Relaxed structures: C2/m CuAl(11-2) on P63/mmc V2AlC(10-10)

2 cells of CuAl(11-2) on 3 of V2AlC(10-10), with [132] along [1-210]; the film is strained by +3.9% and +1.2% in the plane and −1.8% along its normal. The learned potential PET-MAD placed the film on the substrate, for up to three pairs of terminations. DFT then relaxed up to 6 Å on each side of the interface, with the rest of the substrate held and the rest of the film rigid, and the same atoms of each slab alone.

The interface (80 Al, 30 C, 50 Cu and 60 V atoms), relaxed in r2SCAN+rVV10:
220
Lattice="8.6392 0 0 0 13.0966 0 0 0 38.4" pbc="T T F"
Al 0.002 9.816 7.062
Al 2.881 9.816 7.062
Al 5.761 9.816 7.062
V 1.446 7.647 7.875
V 4.325 7.647 7.875
V 7.205 7.647 7.875
V 1.446 11.99 7.876
V 4.326 11.99 7.876
V 7.205 11.99 7.876
C 0.004 0.123 8.388
C 2.884 0.123 8.388
C 5.763 0.123 8.388
C 0.003 6.417 8.389
C 2.883 6.417 8.389
C 5.763 6.417 8.389
V 1.443 1.114 9.327
V 4.323 1.114 9.327
V 7.203 1.114 9.327
V 1.443 5.427 9.331
V 4.323 5.427 9.331
V 7.203 5.427 9.331
Al 1.44 9.821 9.391
Al 4.32 9.821 9.391
Al 7.2 9.821 9.391
Al 0.003 3.272 10.13
Al 2.883 3.272 10.13
Al 5.763 3.272 10.13
V 0.002 7.655 10.139
V 2.882 7.655 10.139
V 5.762 7.655 10.139
V 0.003 11.988 10.141
V 2.883 11.988 10.141
V 5.763 11.988 10.141
C 1.441 0.045 10.978
C 4.321 0.045 10.978
C 7.2 0.045 10.978
C 1.441 6.504 10.978
C 4.321 6.504 10.978
C 7.2 6.504 10.978
V 0 1.147 11.822
V 2.88 1.147 11.822
V 5.76 1.147 11.822
V 0.001 5.403 11.821
V 2.881 5.403 11.821
V 5.761 5.403 11.821
Al 0 9.82 11.812
Al 2.88 9.82 11.812
Al 5.76 9.82 11.812
Al 1.441 3.274 12.618
Al 4.321 3.274 12.618
Al 7.2 3.274 12.618
V 1.44 7.665 12.606
V 4.32 7.665 12.606
V 7.2 7.665 12.606
V 1.441 11.982 12.605
V 4.321 11.982 12.605
V 7.201 11.982 12.605
C 0 0 13.45
C 2.88 0 13.45
C 5.76 0 13.45
C 0 6.548 13.45
C 2.88 6.548 13.45
C 5.76 6.548 13.45
Al 1.445 9.828 14.249
V 1.443 1.107 14.304
V 4.319 1.101 14.319
V 7.196 1.108 14.312
V 1.442 5.432 14.288
V 4.322 5.44 14.308
V 7.195 5.433 14.303
Al 4.331 9.829 14.268
Al 7.177 9.829 14.258
Al 0.001 3.267 15.05
Al 2.885 3.267 15.069
Al 5.754 3.27 15.094
V 2.879 7.687 15.085
V 5.756 7.686 15.094
V 8.636 7.685 15.079
V 0 11.976 15.1
V 2.881 11.967 15.108
V 5.761 11.969 15.113
C 1.443 6.606 15.932
C 7.185 6.601 15.948
C 4.319 6.603 15.956
C 1.44 13.038 15.983
C 4.323 13.033 16.003
C 7.197 13.048 15.989
Al 8.605 9.839 16.604
V 0.003 5.465 16.716
Al 2.914 9.837 16.667
V 0.005 1.083 16.772
V 2.878 1.056 16.81
V 5.756 1.065 16.826
V 2.874 5.475 16.762
V 5.753 5.475 16.809
Al 5.75 9.837 16.799
Al 1.443 3.259 17.407
Al 7.235 3.25 17.431
Al 4.282 3.277 17.467
V 4.284 7.704 17.615
V 7.22 7.738 17.608
V 1.43 7.762 17.618
V 1.426 11.905 17.7
V 4.31 11.928 17.72
V 7.228 11.943 17.682
C 8.632 6.675 18.432
C 2.87 6.663 18.492
C 5.755 6.74 18.541
C 2.881 13.025 18.535
C 5.764 13.03 18.531
C 8.63 13.071 18.488
V 1.418 5.497 19.03
V 7.221 5.472 19.032
Al 0.101 9.704 19.149
V 1.431 1.081 19.214
V 4.312 1.111 19.283
V 7.215 1.127 19.311
V 4.298 5.542 19.29
Al 2.825 9.4 19.281
Al 5.78 3.334 19.629
Al 0.117 3.292 19.733
Al 2.787 3.287 19.759
Cu 8.602 11.965 20.229
Al 5.402 7.931 20.309
Al 6.022 11.984 20.341
Al 2.647 12.045 20.354
Cu 4.396 10.22 20.869
Cu 7.138 9.704 20.959
Cu 0.018 5.356 21.122
Al 0.385 7.806 21.3
Al 6.281 5.442 21.387
Al 2.392 5.513 21.36
Al 5.643 1.414 21.542
Cu 4.3 3.715 21.488
Al 0.227 0.96 21.626
Cu 2.838 1.519 21.565
Cu 7.352 3.154 21.59
Cu 2.913 8.346 21.723
Cu 4.271 12.584 22.187
Cu 4.367 6.355 22.306
Al 8.333 11.292 22.686
Cu 5.747 10.637 22.867
Al 3.154 10.524 23.094
Cu 5.748 4.019 23.32
Cu 1.126 2.552 23.38
Al 8.191 4.66 23.379
Al 7.173 8.738 23.355
Cu 1.054 9.125 23.387
Al 3.28 4.155 23.574
Cu 4.482 1.768 23.682
Al 7.172 2.106 23.714
Cu 4.644 8.386 23.709
Al 2.446 0.264 23.758
Al 2.456 7.004 23.81
Cu 8.589 0.229 24.178
Al 6.023 6.222 24.224
Al 6.037 12.664 24.154
Cu 8.592 6.95 24.251
Cu 1.358 11.297 24.734
Cu 1.404 4.818 24.913
Cu 2.81 9.248 25.34
Cu 2.735 2.628 25.403
Al 5.359 10.061 25.356
Al 5.269 3.381 25.584
Al 0.285 2.702 25.804
Al 0.285 9.251 25.804
Cu 6.777 1.269 25.911
Cu 6.777 7.817 25.911
Al 4.226 0.83 26.068
Al 4.226 7.379 26.068
Cu 1.674 0.392 26.226
Cu 1.674 6.94 26.226
Al 8.167 5.505 26.332
Al 8.167 12.053 26.332
Al 3.098 4.746 26.709
Cu 5.642 5.54 26.744
Al 3.098 11.295 26.709
Cu 5.642 12.089 26.744
Cu 7.042 3.412 27.295
Cu 7.042 9.96 27.295
Al 2.432 2.125 27.836
Al 2.432 8.674 27.836
Cu 8.479 1.319 27.879
Cu 8.479 7.868 27.879
Al 5.93 1.355 28.317
Cu 3.813 6.474 28.347
Al 5.93 7.904 28.317
Cu 3.813 13.022 28.347
Al 1.277 6.041 28.538
Al 1.277 12.589 28.538
Cu 7.34 5.596 28.668
Cu 7.34 12.144 28.668
Al 5.211 4.138 28.82
Al 5.211 10.687 28.82
Al 0.202 3.505 29.035
Al 0.202 10.053 29.035
Cu 2.723 4.185 29.13
Cu 2.723 10.733 29.13
Cu 3.922 2.014 29.917
Cu 3.922 8.562 29.917
Cu 1.487 1.46 30.134
Cu 1.487 8.008 30.134
Cu 5.459 6.514 30.342
Cu 5.459 13.062 30.342
Al 7.89 0.69 30.455
Al 7.89 7.238 30.455
Cu 0.72 5.236 30.827
Al 3.043 6.216 30.819
Cu 0.72 11.784 30.827
Al 3.043 12.764 30.819
Al 5.971 2.314 31.21
Cu 4.508 4.274 31.154
Al 6.958 4.779 31.154
Al 5.971 8.863 31.21
Cu 4.508 10.823 31.154
Al 6.958 11.328 31.154
Cu 8.448 2.887 31.423
Cu 8.448 9.435 31.423
Al 2.261 3.37 31.489
Al 2.261 9.918 31.489

The strained slab of C2/m CuAl(11-2) alone (50 Al and 50 Cu atoms), relaxed in r2SCAN+rVV10:
100
Lattice="8.6392 0 0 0 13.0966 0 0 0 24" pbc="T T F"
Cu 0.014 5.284 6.564
Cu 0.013 11.832 6.564
Al 1.405 3.343 6.809
Al 2.33 5.909 6.841
Al 1.405 9.891 6.809
Al 2.33 12.458 6.841
Cu 3.998 3.874 6.919
Al 6.28 5.463 6.854
Cu 3.998 10.423 6.919
Al 6.28 12.012 6.854
Al 5.458 1.727 7.231
Cu 7.521 3.151 7.162
Al 5.458 8.275 7.231
Cu 7.521 9.7 7.162
Al 0.103 0.958 7.481
Al 0.103 7.506 7.481
Cu 2.922 1.693 7.699
Cu 2.922 8.241 7.699
Cu 4.346 6.158 8.162
Cu 4.346 12.706 8.162
Cu 5.662 3.985 8.831
Cu 5.662 10.534 8.831
Al 8.283 4.727 8.941
Al 8.283 11.276 8.941
Al 3.129 4.024 9.168
Al 3.129 10.572 9.168
Cu 1.04 2.536 9.323
Cu 1.04 9.084 9.323
Al 7.139 2.16 9.473
Al 7.139 8.708 9.473
Al 2.431 0.291 9.714
Cu 4.605 1.717 9.668
Al 2.431 6.839 9.714
Cu 4.605 8.265 9.668
Cu 8.56 0.307 10.146
Al 6.029 6.08 10.099
Cu 8.56 6.855 10.146
Al 6.029 12.629 10.099
Cu 1.362 4.767 10.764
Cu 1.362 11.315 10.764
Cu 2.753 2.642 11.252
Al 5.297 3.464 11.313
Cu 2.753 9.19 11.252
Al 5.297 10.012 11.313
Al 0.251 2.677 11.704
Al 0.251 9.225 11.704
Cu 6.743 1.244 11.811
Cu 6.743 7.792 11.811
Al 4.192 0.805 11.968
Al 4.192 7.353 11.968
Cu 1.64 0.367 12.126
Cu 1.64 6.915 12.126
Al 8.133 5.48 12.232
Al 8.133 12.028 12.232
Al 3.064 4.721 12.608
Cu 5.608 5.515 12.644
Al 3.064 11.27 12.608
Cu 5.608 12.064 12.644
Cu 7.008 3.386 13.195
Cu 7.008 9.935 13.195
Al 2.398 2.1 13.736
Al 2.398 8.648 13.736
Cu 8.445 1.294 13.779
Cu 8.445 7.843 13.779
Al 5.896 1.33 14.217
Cu 3.779 6.449 14.246
Al 5.896 7.878 14.217
Cu 3.779 12.997 14.246
Al 1.243 6.016 14.438
Al 1.243 12.564 14.438
Cu 7.305 5.571 14.568
Cu 7.305 12.119 14.568
Al 5.177 4.113 14.72
Al 5.177 10.662 14.72
Al 0.168 3.48 14.935
Al 0.168 10.028 14.935
Cu 2.688 4.159 15.029
Cu 2.688 10.708 15.029
Cu 3.888 1.989 15.816
Cu 3.888 8.537 15.816
Cu 1.453 1.434 16.034
Cu 1.453 7.983 16.034
Cu 5.425 6.489 16.242
Cu 5.425 13.037 16.242
Al 7.856 0.664 16.355
Al 7.856 7.213 16.355
Cu 0.685 5.211 16.727
Al 3.009 6.19 16.718
Cu 0.685 11.759 16.727
Al 3.009 12.739 16.718
Al 5.937 2.289 17.11
Cu 4.474 4.249 17.054
Al 6.923 4.754 17.053
Al 5.937 8.838 17.11
Cu 4.474 10.797 17.054
Al 6.923 11.303 17.053
Cu 8.414 2.862 17.323
Cu 8.414 9.41 17.323
Al 2.227 3.345 17.389
Al 2.227 9.893 17.389

The interface (80 Al, 30 C, 50 Cu and 60 V atoms), relaxed in r2SCAN+rVV10:
220
Lattice="8.6392 0 0 0 13.0966 0 0 0 38.4" pbc="T T F"
Al 0.002 9.816 7.004
Al 2.881 9.816 7.004
Al 5.761 9.816 7.004
V 1.446 7.647 7.816
V 4.325 7.647 7.816
V 7.205 7.647 7.816
V 1.446 11.99 7.818
V 4.326 11.99 7.818
V 7.205 11.99 7.818
C 0.004 0.123 8.33
C 2.884 0.123 8.33
C 5.763 0.123 8.33
C 0.003 6.417 8.331
C 2.883 6.417 8.331
C 5.763 6.417 8.331
V 1.443 1.114 9.269
V 4.323 1.114 9.269
V 7.203 1.114 9.269
V 1.443 5.427 9.273
V 4.323 5.427 9.273
V 7.203 5.427 9.273
Al 1.44 9.821 9.332
Al 4.32 9.821 9.332
Al 7.2 9.821 9.332
Al 0.003 3.272 10.072
Al 2.883 3.272 10.072
Al 5.763 3.272 10.072
V 0.002 7.655 10.081
V 2.882 7.655 10.081
V 5.762 7.655 10.081
V 0.003 11.988 10.083
V 2.883 11.988 10.083
V 5.763 11.988 10.083
C 1.441 0.045 10.92
C 4.321 0.045 10.92
C 7.2 0.045 10.92
C 1.441 6.504 10.92
C 4.321 6.504 10.92
C 7.2 6.504 10.92
V 0 1.147 11.764
V 2.88 1.147 11.764
V 5.76 1.147 11.764
V 0.001 5.403 11.763
V 2.881 5.403 11.763
V 5.761 5.403 11.763
Al 0 9.82 11.753
Al 2.88 9.82 11.753
Al 5.76 9.82 11.753
V 1.44 7.665 12.548
V 4.32 7.665 12.548
V 7.2 7.665 12.548
V 1.441 11.982 12.546
V 4.321 11.982 12.546
V 7.201 11.982 12.546
Al 1.441 3.274 12.559
Al 4.321 3.274 12.559
Al 7.2 3.274 12.559
C 0 0 13.392
C 2.88 0 13.392
C 5.76 0 13.392
C 0 6.548 13.392
C 2.88 6.548 13.392
C 5.76 6.548 13.392
V 1.44 1.11 14.233
V 4.318 1.103 14.241
V 7.199 1.109 14.242
V 1.442 5.449 14.244
V 4.317 5.438 14.239
V 7.2 5.44 14.248
Al 7.201 9.818 14.25
Al 1.439 9.819 14.258
Al 4.317 9.817 14.255
Al 0.017 3.279 14.955
Al 2.88 3.276 14.965
Al 5.743 3.272 14.953
V 0.003 11.949 15.039
V 2.881 11.949 15.038
V 5.761 11.949 15.044
V 2.882 7.689 15.058
V 5.754 7.685 15.052
V 8.634 7.686 15.06
C 1.434 6.597 15.906
C 4.313 6.601 15.915
C 7.201 6.594 15.913
C 1.444 13.044 15.886
C 4.322 13.043 15.888
C 7.199 13.051 15.889
V 0.011 1.099 16.681
V 2.88 1.08 16.694
V 5.757 1.097 16.688
V 5.748 5.444 16.677
V 0.006 5.461 16.72
V 2.877 5.461 16.702
Al 2.874 9.82 16.839
Al 5.774 9.811 16.81
Al 8.636 9.814 16.836
Al 7.198 3.275 17.225
Al 4.282 3.248 17.301
Al 1.486 3.279 17.308
V 1.442 7.651 17.604
V 4.315 7.691 17.643
V 7.175 7.674 17.618
V 1.44 11.955 17.564
V 4.311 11.961 17.565
V 7.221 11.956 17.555
C 0.005 6.575 18.426
C 5.753 6.587 18.444
C 0.004 12.986 18.416
C 2.892 12.978 18.434
C 5.755 13.028 18.386
C 2.862 6.622 18.48
V 4.299 5.398 19.01
V 1.451 1.03 19.078
V 7.217 1.061 19.055
V 7.194 5.411 19.097
V 4.306 1.052 19.172
V 1.449 5.488 19.319
Al 5.794 3.226 19.418
Al 8.62 3.223 19.411
Al 2.865 3.266 19.622
Al 4.455 9.72 19.794
Al 1.159 10.276 19.788
Cu 7.109 9.672 19.945
Cu 5.773 11.81 19.925
Al 8.615 7.759 20.103
Cu 2.69 7.94 20.164
Cu 5.761 7.521 20.289
Cu 5.651 5.09 21.129
Al 3.805 12.332 21.244
Al 8.583 1.107 21.309
Cu 2.594 1.489 21.293
Cu 6.015 0.753 21.384
Al 3.36 5.454 21.42
Cu 7.226 3.191 21.464
Al 1.105 3.717 21.586
Al 7.583 11.418 21.605
Al 4.695 2.929 21.667
Al 7.845 5.593 21.656
Cu 1.377 12.228 21.792
Cu 1.35 6.557 21.878
Cu 2.796 10.095 22.021
Cu 4.173 7.954 22.512
Al 6.698 8.72 22.489
Cu 2.821 3.452 23.099
Cu 4.214 1.261 23.221
Al 1.712 1.312 23.515
Al 6.705 1.915 23.503
Al 5.702 6.206 23.473
Cu 8.224 6.849 23.619
Al 1.888 8.219 23.554
Al 5.665 12.46 23.561
Cu 8.236 12.977 23.551
Al 1.006 10.799 23.848
Cu 3.149 12.139 23.785
Cu 3.16 5.808 23.86
Al 0.878 4.605 24.006
Al 4.504 9.931 24.168
Cu 7.084 10.633 24.157
Cu 7.087 4.29 24.312
Al 4.692 3.444 24.492
Cu 8.585 2.188 25.03
Cu 8.568 8.801 24.981
Cu 1.338 0.052 25.509
Al 3.884 0.846 25.544
Cu 1.338 6.6 25.509
Al 3.884 7.394 25.544
Al 7.451 0.086 25.917
Al 7.451 6.634 25.917
Cu 5.304 5.201 26.024
Cu 5.304 11.749 26.024
Al 2.753 4.762 26.181
Al 2.753 11.311 26.181
Cu 0.201 4.324 26.339
Cu 0.201 10.872 26.339
Al 6.694 2.889 26.445
Al 6.694 9.437 26.445
Al 1.625 2.13 26.822
Cu 4.178 2.927 26.845
Al 1.625 8.678 26.822
Cu 4.178 9.475 26.845
Cu 5.568 0.799 27.381
Cu 5.568 7.348 27.381
Cu 7.005 5.227 27.956
Al 0.916 6.028 28.023
Cu 7.005 11.775 27.956
Al 0.916 12.577 28.023
Cu 2.325 3.838 28.444
Al 4.498 5.257 28.405
Cu 2.325 10.386 28.444
Al 4.498 11.806 28.405
Al 8.44 3.419 28.657
Al 8.44 9.967 28.657
Cu 5.893 3.01 28.803
Cu 5.893 9.558 28.803
Al 3.765 1.54 28.91
Al 3.765 8.088 28.91
Al 7.325 0.85 29.113
Al 7.325 7.398 29.113
Cu 1.252 1.578 29.282
Cu 1.252 8.127 29.282
Cu 2.576 5.928 29.937
Cu 2.576 12.476 29.937
Cu 4.014 3.855 30.419
Cu 4.014 10.403 30.419
Al 6.803 4.604 30.58
Al 6.803 11.152 30.58
Cu 8.033 2.402 30.938
Al 1.494 3.803 30.868
Cu 8.033 8.95 30.938
Al 1.494 10.352 30.868
Al 0.598 0.05 31.162
Cu 2.942 1.659 31.186
Al 4.588 6.194 31.245
Al 0.598 6.598 31.162
Cu 2.942 8.207 31.186
Al 4.588 12.742 31.245
Al 5.522 2.187 31.26
Al 5.522 8.735 31.26
Cu 6.898 0.25 31.538
Cu 6.898 6.798 31.538

The strained slab of C2/m CuAl(11-2) alone (50 Al and 50 Cu atoms), relaxed in r2SCAN+rVV10:
100
Lattice="8.6392 0 0 0 13.0966 0 0 0 24" pbc="T T F"
Al 4.633 2.303 6.544
Al 4.633 8.85 6.543
Cu 7.102 2.744 6.673
Cu 7.101 9.292 6.673
Al 0.954 3.34 6.807
Al 0.953 9.889 6.807
Al 8.604 0.865 6.86
Cu 2.41 1.374 6.922
Al 8.604 7.414 6.861
Cu 2.409 7.923 6.922
Al 3.881 5.989 7.242
Al 3.881 12.537 7.243
Cu 6.197 0.452 7.252
Cu 6.197 7 7.252
Al 7.67 4.979 7.551
Al 7.67 11.527 7.55
Cu 1.454 5.681 7.724
Cu 1.454 12.23 7.724
Cu 5.441 4.198 7.883
Cu 5.441 10.745 7.885
Cu 2.987 3.628 8.158
Cu 2.986 10.176 8.159
Cu 4.204 1.467 8.945
Cu 4.205 8.016 8.945
Al 6.731 2.153 9.046
Al 6.731 8.701 9.047
Al 1.718 1.502 9.26
Al 1.718 8.05 9.261
Cu 8.241 0.044 9.423
Cu 8.241 6.592 9.423
Al 5.654 6.154 9.528
Al 5.654 12.702 9.528
Cu 3.1 5.742 9.724
Cu 3.1 12.29 9.724
Al 1.002 4.299 9.765
Al 1.002 10.848 9.765
Al 4.51 3.538 10.231
Cu 7.104 4.332 10.193
Al 4.51 10.086 10.231
Cu 7.103 10.88 10.193
Cu 8.529 2.249 10.808
Cu 8.529 8.797 10.808
Cu 1.3 0.128 11.363
Al 3.846 0.922 11.397
Cu 1.3 6.677 11.363
Al 3.846 7.471 11.397
Al 7.413 0.162 11.771
Al 7.413 6.711 11.771
Cu 5.266 5.277 11.878
Cu 5.266 11.826 11.878
Al 2.715 4.839 12.035
Al 2.715 11.387 12.035
Cu 0.163 4.4 12.193
Cu 0.163 10.949 12.193
Al 6.656 2.965 12.299
Al 6.656 9.514 12.299
Al 1.587 2.207 12.675
Cu 4.14 3.004 12.698
Al 1.587 8.755 12.675
Cu 4.14 9.552 12.698
Cu 5.53 0.876 13.235
Cu 5.53 7.424 13.235
Cu 6.967 5.303 13.81
Cu 6.967 11.851 13.81
Al 0.878 6.105 13.876
Al 0.878 12.653 13.876
Cu 2.287 3.914 14.297
Al 4.46 5.334 14.258
Cu 2.287 10.462 14.297
Al 4.46 11.882 14.258
Al 8.402 3.495 14.51
Al 8.402 10.043 14.51
Cu 5.855 3.086 14.656
Cu 5.855 9.634 14.656
Al 3.727 1.616 14.763
Al 3.727 8.164 14.763
Al 7.287 0.926 14.966
Al 7.287 7.474 14.966
Cu 1.214 1.655 15.136
Cu 1.214 8.203 15.136
Cu 2.538 6.004 15.791
Cu 2.538 12.552 15.791
Cu 3.976 3.931 16.272
Cu 3.976 10.479 16.272
Al 6.765 4.681 16.434
Al 6.765 11.229 16.434
Al 1.456 3.88 16.721
Al 1.456 10.428 16.721
Cu 7.995 2.478 16.792
Cu 7.995 9.026 16.792
Al 0.56 0.126 17.015
Cu 2.904 1.735 17.04
Al 0.56 6.674 17.015
Cu 2.904 8.284 17.04
Al 5.484 2.263 17.114
Al 4.55 6.27 17.099
Al 5.484 8.811 17.114
Al 4.55 12.818 17.099
Cu 6.859 0.326 17.391
Cu 6.859 6.875 17.391
